Relaxed structures: Sr3SiSe

Hydrostatic pressure was applied to Sr3SiSe. The atoms and the lattice relaxed at each pressure.

Sr3SiSe (P3m1), at 1 GPa, relaxed in PBE (VASP):
{"group": "P3m1", "cell": {"a": 4.929, "c": 7.995}, "sites": [["Se", "1b", "1/3", "2/3", 0.9127], ["Si", "1a", 0, 0, 0.4146], ["Sr", "1b", "1/3", "2/3", 0.4983], ["Sr", "1c", "2/3", "1/3", 0.1903], ["Sr", "1c", "2/3", "1/3", 0.7364]]}

Sr3SiSe (P3m1), at 2 GPa, relaxed in PBE (VASP):
{"group": "P3m1", "cell": {"a": 4.893, "c": 7.817}, "sites": [["Se", "1b", "1/3", "2/3", 0.9188], ["Si", "1a", 0, 0, 0.4173], ["Sr", "1b", "1/3", "2/3", 0.4973], ["Sr", "1c", "2/3", "1/3", 0.1863], ["Sr", "1c", "2/3", "1/3", 0.7325]]}

Sr3SiSe (P3m1), at 4 GPa, relaxed in PBE (VASP):
{"group": "P3m1", "cell": {"a": 4.832, "c": 7.563}, "sites": [["Se", "1b", "1/3", "2/3", 0.9266], ["Si", "1a", 0, 0, 0.42], ["Sr", "1b", "1/3", "2/3", 0.496], ["Sr", "1c", "2/3", "1/3", 0.1817], ["Sr", "1c", "2/3", "1/3", 0.728]]}
